Relaxed structures: amorphous Ge11Si6Se44Te39

A learned potential made each cell by melting and quenching, and DFT then relaxed it at 0 K.

A cell of the glass, with its volume free (11 Ge, 44 Se, 6 Si and 39 Te atoms), relaxed in r2SCAN+rVV10:
100
Lattice="14.9462 0 0 0 14.9462 0 0 0 14.9462" pbc="T T T"
Te 5.908 8.724 0.225
Se 13.293 1.924 0.348
Te 8.267 7.312 0.414
Se 3.984 13.396 0.459
Te 10.861 10.521 0.735
Te 0.612 0.898 0.818
Se 2.655 4.002 0.843
Se 6.498 3.878 0.94
Se 9.428 0.958 1.341
Se 0.318 11.73 1.306
Se 14.011 5.91 1.46
Se 7.479 12.561 1.599
Te 1.337 9.33 1.828
Te 11.687 6.596 2.309
Se 12.458 13.66 2.543
Si 7.908 14.65 2.518
Se 5.782 0.47 2.685
Te 3.449 7.251 2.845
Ge 6.055 2.808 3.009
Ge 10.814 0.338 3.193
Te 3.514 10.17 3.329
Te 2.778 13.217 3.693
Se 3.875 3.521 3.779
Se 6.903 8.512 3.759
Se 8.669 6.954 4.034
Se 11.526 2.427 4.07
Se 9.975 11.051 4.332
Se 0.098 1.117 4.366
Te 12.131 9.71 4.409
Ge 13.869 13.978 4.455
Se 9.021 14.362 4.478
Se 7.726 3.253 4.602
Se 11.425 5.519 4.587
Se 0.229 12.065 4.957
Se 6.369 11.707 5.099
Te 2.29 6.292 5.199
Ge 8.009 10.005 5.196
Si 13.127 1.669 5.536
Te 0.631 8.251 6.027
Se 4.066 2.86 6.059
Se 13.244 11.113 6.223
Ge 6.224 3.862 6.346
Se 12.471 14.566 6.314
Ge 8.129 6.727 6.381
Te 3.318 13.615 6.381
Se 5.829 6.161 6.546
Te 5.655 0.104 6.748
Te 11.759 7 6.805
Te 2.62 10.098 6.826
Se 13.425 3.405 7.003
Ge 6.873 12.803 7.127
Se 8.012 8.932 7.334
Se 9.232 12.764 7.573
Te 9.828 5.259 7.721
Te 1.375 0.641 8.269
Se 7.346 3.098 8.28
Se 4.087 8.648 8.511
Te 10.881 9.415 8.792
Te 0.02 13.268 8.996
Se 6.205 11.594 9.092
Si 13.327 2.642 9.187
Te 1.99 5.368 9.382
Te 13.507 9.929 9.526
Te 1.914 11.377 9.482
Te 11.732 0.731 9.59
Te 5.219 2.418 9.636
Si 8.34 12.238 9.596
Se 2.417 7.81 9.941
Se 0.452 2.241 10.08
Se 12.565 4.52 10.311
Se 8.292 14.271 10.69
Te 6.371 8.438 10.793
Se 9.465 10.623 10.752
Te 4.003 4.401 11.046
Te 4.244 14.419 11.082
Te 8.802 7.076 11.216
Se 9.046 3.015 11.287
Te 14.274 8.185 11.556
Ge 11.296 3.346 12.031
Te 11.894 12.12 11.997
Si 6.528 13.919 12.067
Te 12.341 1.016 12.308
Te 8.029 4.905 12.669
Te 2.347 11.141 12.659
Te 0.236 4.782 12.758
Te 4.895 7.497 12.895
Se 6.385 11.844 13.026
Se 14.004 13.205 12.989
Ge 2.979 13.651 13.247
Se 1.676 0.727 13.408
Se 13.728 9.267 13.787
Se 6.929 0.303 13.892
Se 11.208 4.674 14.019
Ge 0.058 11.298 13.955
Se 10.031 8.653 14.115
Te 10.199 12.635 14.095
Te 1.971 6.076 14.461
Te 4.539 2.737 14.673
Ge 13.482 4.303 14.69
Si 6.181 13.276 14.813

A cell of the glass, with its volume free (11 Ge, 44 Se, 6 Si and 39 Te atoms), relaxed in r2SCAN+rVV10:
100
Lattice="14.8825 0 0 0 14.8825 0 0 0 14.8825" pbc="T T T"
Te 0.721 13.057 0.208
Se 4.103 14.697 0.157
Si 12.471 7.109 0.544
Se 13.027 9.318 0.741
Se 7.913 12.302 0.747
Te 6.899 8.909 0.989
Te 1.819 10.572 1.001
Se 0.885 4.498 1.07
Se 3.233 7.491 1.153
Se 10.214 3.282 1.255
Se 7.291 0.987 1.491
Si 1.983 2.556 1.473
Ge 7.84 3.272 1.572
Se 11.407 12.759 1.572
Si 10.358 5.504 1.766
Si 4.987 0.93 1.852
Te 5.524 6.698 2.031
Se 4.122 3.046 2.143
Se 12.486 5.927 2.487
Ge 9.421 11.88 2.566
Se 0.924 1.037 2.799
Te 1.785 6.178 2.804
Se 9.807 9.515 2.896
Se 8.692 6.201 3.214
Se 2.19 11.506 3.383
Te 12.154 1.633 3.66
Se 7.579 4.089 3.813
Te 14.589 12.113 3.772
Se 4.938 14.568 3.819
Te 5.85 10.544 4.126
Se 9.001 13.083 4.568
Te 6.917 0.989 4.89
Ge 0.577 2.132 4.889
Se 10.978 3.558 4.861
Se 0.006 4.467 4.859
Te 5.836 7.692 5.032
Te 2.657 8.602 5.328
Te 10.33 9.539 5.407
Te 11.233 12.135 5.485
Te 14.766 8.509 5.634
Se 13.553 0.946 5.704
Ge 12.829 4.392 6.073
Te 4.615 5.05 6.147
Se 2.554 2.01 6.203
Te 2.647 14.342 6.157
Te 14.622 11.168 6.331
Te 4.681 11.139 6.544
Se 11.966 6.552 6.593
Te 10.171 0.92 7.054
Te 2.699 6.528 7.31
Te 5.962 1.22 7.514
Se 8.393 6.758 7.663
Te 6.503 8.603 7.651
Se 6.506 12.474 7.942
Te 6.995 3.684 8.036
Se 0.823 14.034 7.991
Se 13.357 3.711 8.309
Te 9.798 3.084 8.603
Se 10.894 9.426 8.728
Ge 12.605 5.91 8.797
Te 11.262 13.791 8.758
Te 3.012 3.39 9.496
Ge 9.567 7.577 9.545
Se 3.116 11.306 9.571
Se 14.276 7.394 9.676
Si 2.193 13.404 9.691
Se 13.835 11.306 9.779
Ge 5.107 12.656 9.858
Te 4.373 7.736 9.974
Se 3.987 14.771 9.979
Ge 12.786 9.198 10.134
Se 0.923 2.106 10.223
Se 10.904 5.844 10.46
Se 8.194 0.363 10.653
Se 12.105 0.353 10.674
Te 6.454 6.127 11.288
Te 8.076 8.405 11.462
Te 14.567 3.931 11.575
Se 1.082 13.683 11.649
Te 2.569 6.677 11.892
Ge 10.164 14.657 11.904
Te 3.864 4.233 11.963
Ge 14.679 11.737 11.959
Te 6.397 12.381 12.127
Se 11.935 9.261 12.33
Se 10.205 12.32 12.461
Te 6.591 0.633 12.612
Te 7.837 3.355 12.656
Se 0.872 9.671 12.72
Si 13.799 8.772 13.542
Te 13.938 2.31 13.668
Te 5.186 8.955 13.682
Se 14.05 6.524 13.829
Te 4.311 11.548 13.88
Se 13.434 12.424 13.882
Se 10.158 0.611 14.136
Te 1.713 1.348 14.151
Se 6.84 4.566 14.694
Se 10.314 6.764 14.741
Ge 9.923 13.201 14.656

A cell of the glass, with its volume free (11 Ge, 44 Se, 6 Si and 39 Te atoms), relaxed in r2SCAN+rVV10:
100
Lattice="14.9486 0 0 0 14.9486 0 0 0 14.9486" pbc="T T T"
Se 11.395 8.414 0.002
Te 5.833 9.429 -0.001
Se 2.258 0.836 0.062
Ge 0.426 10.575 0.132
Si 11.003 6.179 0.215
Te 3.494 7.06 0.42
Te 13.24 1.115 0.534
Se 13.084 5.209 0.553
Se 2.009 4.961 0.742
Se 10.064 2.986 1.46
Si 12.34 3.278 1.506
Te 6.229 1.38 1.733
Te 0.689 1.456 1.948
Se 4.198 10.688 1.888
Se 9.643 6.126 2.074
Se 7.673 12.401 2.215
Se 4.377 14.667 2.338
Se 0.968 10.026 2.406
Te 9.278 8.718 2.49
Se 13.156 13.195 2.511
Ge 5.386 12.512 2.817
Te 5.547 6.159 2.916
Te 13.692 9.075 3.13
Te 1.559 5.279 3.216
Si 10.475 2.687 3.717
Se 12.686 3.296 3.78
Se 3.906 4.486 3.899
Se 1.943 13.193 3.872
Te 4.106 8.544 4.406
Te 13.273 11.626 4.364
Se 10.184 0.562 4.5
Te 7.648 8.543 4.658
Se 8.917 3.814 4.931
Se 6.674 0.577 4.951
Se 5.403 12.131 5.195
Se 2.733 1.747 5.419
Te 10.623 11.685 5.381
Si 3.14 12.053 5.492
Si 1.707 14.648 5.623
Si 8.551 1.666 5.683
Se 14.388 14.937 5.689
Se 2.289 10.007 5.793
Te 0.309 6.898 6.119
Te 12.56 6.252 6.228
Ge 4.948 1.536 6.344
Te 3.85 6.56 6.384
Te 9.494 7.798 6.679
Se 5.899 3.676 6.882
Te 12.217 8.943 7.06
Se 2.627 13.424 7.303
Se 13.133 2.914 7.536
Se 11.504 11.617 7.725
Ge 13.956 0.713 7.929
Se 8.972 1.481 7.911
Se 1.896 4.118 8.141
Te 7.798 12.536 8.086
Se 5.074 0.593 8.509
Te 0.168 11.379 8.545
Ge 6.817 2.245 8.593
Te 6.27 9.128 8.551
Te 7.547 6.562 8.694
Te 0.705 6.403 8.804
Te 3.546 7.964 8.781
Se 12.096 14.455 8.875
Te 5.257 12.04 9.107
Se 0.877 0.6 9.399
Te 13.82 9.073 9.454
Se 10.666 4.729 9.624
Ge 12.444 3.137 9.77
Ge 1.182 2.884 9.994
Te 5.224 5.321 9.992
Te 2.152 10.99 10.407
Te 9.067 12.897 10.493
Se 12.002 0.989 10.729
Te 7.073 3.373 10.883
Se 7.973 0.226 11.053
Se 14.255 3.931 11.116
Se 10.085 8.275 11.138
Te 6.136 10.045 11.18
Ge 10.976 6.081 11.531
Se 2.747 2.886 11.765
Se 13.188 6.792 12.048
Te 1.442 12.998 12.243
Te 13.018 11.089 12.283
Ge 11.923 8.751 12.625
Te 4.912 6.127 12.772
Te 7.208 7.732 12.758
Te 2.23 7.848 12.952
Ge 7.252 0.014 13.309
Te 0.792 2.203 13.364
Se 9.936 5.063 13.442
Se 5.973 12.958 13.547
Te 10.52 13.336 13.481
Te 5.812 2.03 14.037
Se 0.013 8.441 14.11
Se 9.511 11.055 14.248
Se 2.329 11.813 14.297
Se 13.312 11.776 14.803
Se 9.111 14.941 14.807
Ge 7.316 11.604 14.943

A cell of the glass, with its volume free (11 Ge, 44 Se, 6 Si and 39 Te atoms), relaxed in r2SCAN+rVV10:
100
Lattice="14.9986 0 0 0 14.9986 0 0 0 14.9986" pbc="T T T"
Se 5.452 2.545 0.422
Se 12.081 3.239 0.433
Ge 12.637 5.513 0.611
Se 10.207 14.15 0.564
Se 2.835 14.645 0.557
Te 3.434 8.747 1.04
Te 2.735 2.979 1.352
Si 14.482 12.798 1.408
Se 8.889 2.5 1.604
Se 14.071 0.041 1.714
Si 9.165 0.324 2.24
Si 6.72 1.987 2.17
Se 0.372 3.741 2.171
Se 4.002 5.114 2.185
Se 1.436 11.926 2.242
Ge 11.937 14.118 2.2
Te 5.235 10.337 2.378
Se 12.703 11.881 2.472
Se 7.003 14.719 2.686
Te 1.463 8.247 2.837
Se 13.155 6.191 2.889
Te 12.197 8.513 2.856
Te 7.345 8.596 2.978
Te 9.247 5.617 3.606
Se 10.636 14.984 3.975
Se 6.491 3.139 4.135
Te 2.725 6.072 4.088
Te 0.46 3.74 4.721
Te 10.167 7.959 4.703
Te 13.451 1.849 4.985
Te 11.616 3.954 4.98
Te 4.468 1.864 5.184
Se 10.621 11.245 5.186
Te 8.051 11.417 5.169
Se 1.099 13.643 5.186
Te 5.844 7.765 5.274
Se 14.032 10.577 5.716
Te 7.704 5.892 6.318
Se 3.613 10.731 6.321
Te 7.941 13.901 6.258
Te 9.53 2.798 6.359
Si 14.614 12.605 6.618
Se 3.811 3.709 6.758
Se 12.777 13.946 6.813
Te 1.886 0.4 6.881
Te 12.43 7.297 7.314
Ge 11.159 12.235 7.342
Se 0.846 5.199 7.7
Se 3.949 7.143 7.701
Si 13.506 9.546 7.721
Se 3.892 14.187 7.887
Se 6.958 1.837 8.094
Ge 4.572 9.359 8.054
Ge 2.882 12.024 8.17
Te 10.937 1.673 8.444
Se 6.916 9.574 8.385
Se 9.205 13.153 8.365
Ge 5.384 3.561 8.611
Te 14.739 3.088 8.72
Se 0.559 12.378 8.698
Se 0.424 9.005 8.838
Ge 14.485 6.813 8.865
Te 6.499 6.005 9.012
Se 12.086 10.827 9.018
Te 12.207 3.842 9.606
Se 3.646 10.598 9.922
Te 8.769 4.497 10.008
Si 6.557 1.175 10.264
Se 6.289 13.897 10.287
Se 4.745 2.512 10.693
Te 13.648 14.759 10.814
Te 6.699 10.189 10.942
Te 1.949 4.568 11.238
Se 12.107 7.894 11.222
Se 9.093 9.178 11.269
Te 0.723 1.551 11.354
Te 14.309 6.055 11.377
Se 9.991 13.072 11.67
Se 8.195 1.454 11.845
Te 2.625 13.36 11.876
Ge 7.888 14.106 12.039
Se 9.469 5.583 12.2
Se 4.832 7.284 12.442
Ge 9.601 10.956 12.727
Te 12.116 0.7 12.893
Te 3.735 0.476 13.297
Te 3.353 5.351 13.443
Se 3.447 11.466 13.393
Te 13.961 2.665 13.506
Ge 12.255 8.453 13.474
Se 7.768 4.898 13.71
Se 11.538 10.658 14.025
Te 7.428 11.046 14.193
Se 14.77 12.412 14.161
Se 7.047 13.568 14.193
Te 6.545 7.036 14.299
Te 0.016 5.982 14.608
Te 14.581 8.704 14.646
Se 10.911 6.896 14.746
Ge 2.012 12.487 14.971

A cell of the glass, with its volume free (11 Ge, 44 Se, 6 Si and 39 Te atoms), relaxed in r2SCAN+rVV10:
100
Lattice="15.0171 0 0 0 15.0171 0 0 0 15.0171" pbc="T T T"
Te 7.092 0.935 0.043
Se 14.734 14.765 0.219
Te 2.277 10.616 0.342
Se 2.228 4.205 0.367
Ge 15.009 3.345 0.608
Te 5.891 5.374 0.574
Te 5.822 12.279 0.627
Te 2.278 14.623 0.577
Se 4.308 7.514 0.846
Si 1.075 8.409 0.758
Se 13.51 5.186 0.974
Te 10.124 9.704 1.809
Se 14.198 8.625 2.027
Se 13.932 12.091 2.034
Se 2.329 7.05 2.071
Se 11.279 14.729 2.173
Te 4.955 3.456 2.48
Se 14.719 2.26 2.732
Se 6.452 8.735 3.061
Te 6.878 11.872 3.12
Ge 13.613 4.305 3.194
Te 2.523 14.108 3.238
Si 14.824 10.408 3.342
Si 12.535 13.259 3.389
Se 8.861 6.222 3.645
Te 7.3 2.767 3.676
Ge 8.773 8.617 3.765
Se 2.049 10.653 3.802
Se 7.495 14.284 3.8
Ge 9.837 14.168 4.022
Se 11.543 3.646 4.107
Te 2.061 4.386 4.444
Se 10.862 12.029 4.382
Te 3.757 1.075 4.74
Se 14.859 5.673 4.722
Ge 10.778 5.742 4.932
Se 12.342 7.53 4.896
Se 13.886 14.324 4.899
Se 3.401 6.505 5.248
Te 5.238 9.258 5.29
Se 14.094 10.28 5.523
Se 10.211 0.535 5.925
Si 1.242 10.943 5.944
Se 9.022 9.52 5.956
Te 7.374 4.267 6.054
Te 2.097 2.431 6.562
Ge 12.294 14.646 6.619
Se 1.262 13.056 6.843
Te 7.097 8.061 6.9
Te 6.701 1.776 7.178
Si 12.265 7.179 7.196
Te 4.725 5.673 7.345
Se 10.538 5.666 7.29
Se 4.759 13.347 7.308
Se 2.573 9.846 7.465
Se 8.203 12.49 7.846
Se 12.084 12.61 7.833
Se 13.431 1.277 7.92
Se 14.294 6.462 7.993
Ge 2.943 12.114 8.246
Se 11.849 8.964 8.548
Ge 10.12 13.175 9.028
Te 6.385 13.913 9.151
Te 1.345 0.783 9.307
Te 7.314 5.298 9.337
Te 2.836 6.609 9.322
Se 10.036 0.484 9.501
Te 7.333 2.61 9.796
Te 1.468 3.698 9.75
Ge 13.637 7.913 9.78
Ge 12.335 0.815 10.025
Te 4.273 3.21 10.078
Se 0.39 9.401 10.395
Se 2.567 12.44 10.546
Te 3.756 0.498 10.706
Se 12.683 3.079 10.668
Te 4.995 7.424 10.892
Se 10.063 11.869 11.014
Te 13.554 13.935 11.352
Se 12.952 6.728 11.654
Te 4.837 11.634 11.698
Se 10.121 5.367 12.259
Se 7.917 4.374 12.52
Si 11.449 12.985 12.455
Te 3.839 9.248 12.657
Ge 14.77 9.37 12.704
Te 8.137 14.803 12.799
Te 4.686 4.283 12.857
Te 12.219 9.118 12.919
Te 11.755 3.547 12.994
Se 10.643 15.005 13.224
Te 14.502 1.706 13.638
Te 7.527 11.239 13.687
Se 0.479 11.416 13.742
Se 0.739 7.445 13.762
Te 7 8.525 13.976
Se 3.32 2.521 14.075
Se 11.908 11.629 14.144
Te 8.335 3.409 14.913
Te 9.522 7.768 14.998

A cell of the glass, with its volume free (11 Ge, 44 Se, 6 Si and 39 Te atoms), relaxed in r2SCAN+rVV10:
100
Lattice="14.8781 0 0 0 14.8781 0 0 0 14.8781" pbc="T T T"
Se 8.757 12.532 0.035
Se 6.271 3.94 0.091
Se 9.775 5.35 0.381
Te 11.95 8.331 0.479
Te 14.598 14.756 0.649
Si 8.625 14.665 0.87
Se 10.647 0.837 0.994
Se 6.913 9.655 0.973
Te 5.865 7.355 1.293
Te 1.827 12.536 1.678
Te 12.525 12.206 1.794
Te 13.379 4.122 2.04
Se 0.513 7.513 2.103
Te 1.094 3.244 2.37
Se 9.147 7.844 2.695
Ge 13.26 8.463 2.693
Te 4.263 1.693 2.797
Te 3.123 10.448 3.034
Se 7.982 14.788 3.071
Si 10.193 0.478 3.224
Se 7.332 4.217 3.375
Te 4.69 4.314 3.449
Se 13.832 10.686 3.391
Te 13.084 2.025 3.793
Se 5.536 7.504 3.84
Ge 7.713 6.468 4.036
Te 0.912 13.747 4.032
Te 11.701 13.566 4.183
Te 1.743 7.511 4.312
Se 4.717 11.981 4.285
Se 10.589 2.319 4.497
Se 12.441 7.177 4.523
Si 10.3 7.968 4.653
Se 8.427 11.051 4.868
Se 4.743 0.658 5.106
Se 10.591 10.165 5.249
Ge 3.236 13.656 5.198
Te 1.062 4.924 5.269
Se 9.114 6.524 5.976
Te 1.538 1.826 6.586
Se 7.508 2.158 6.591
Te 14.151 0.313 6.65
Se 6.451 9.047 6.755
Te 5.289 4.959 6.997
Ge 8.322 12.218 6.954
Se 9.789 14.093 7.047
Te 14.245 9.725 7.105
Te 3.094 10.788 7.288
Te 4.471 7.509 7.472
Se 2.76 13.338 7.53
Se 6.334 13.417 7.491
Si 7.864 0.24 7.786
Se 12.901 5.979 7.841
Te 0.585 5.839 7.863
Te 11.783 2.121 8.168
Te 12.379 8.411 8.553
Ge 7.961 3.135 8.745
Si 7.426 9.203 8.819
Se 1.375 9.773 8.793
Se 8.983 10.889 8.806
Te 10.245 4.314 8.891
Te 2.056 2.964 9.049
Te 12.418 12.108 9.056
Se 8.648 7.344 9.34
Se 6.062 4.43 9.395
Se 14.657 13.039 9.803
Se 7.977 1.041 9.93
Te 4.243 1.473 9.854
Se 5.664 9.402 10.281
Se 12.231 1.071 10.476
Te 10.868 13.821 10.741
Te 2.85 6.559 10.935
Te 13.858 4.497 11.08
Te 3.005 14.284 11.296
Se 6.889 12.863 11.414
Te 0.163 6.968 11.492
Ge 8.87 7.662 11.702
Se 0.965 0.773 11.86
Se 11.123 6.923 11.945
Ge 6.731 10.559 12.035
Te 2.35 9.883 12.056
Se 13.09 10.318 12.125
Ge 14.251 12.415 12.056
Se 9.096 3.537 12.338
Se 9.031 9.939 12.314
Te 5.03 3.115 12.762
Se 7.043 6.666 12.863
Te 2.862 4.702 13.043
Ge 10.88 4.9 13.201
Se 1.442 12.08 13.213
Te 12.795 14.106 13.438
Se 13.036 3.928 13.458
Ge 6.854 13.374 13.713
Si 8.017 4.837 13.879
Te 1.181 1.883 14.206
Se 3.468 9.01 14.171
Ge 5.405 10.404 14.181
Se 7.16 0.757 14.275
Te 14.013 10.094 14.538
Se 4.826 12.647 14.689
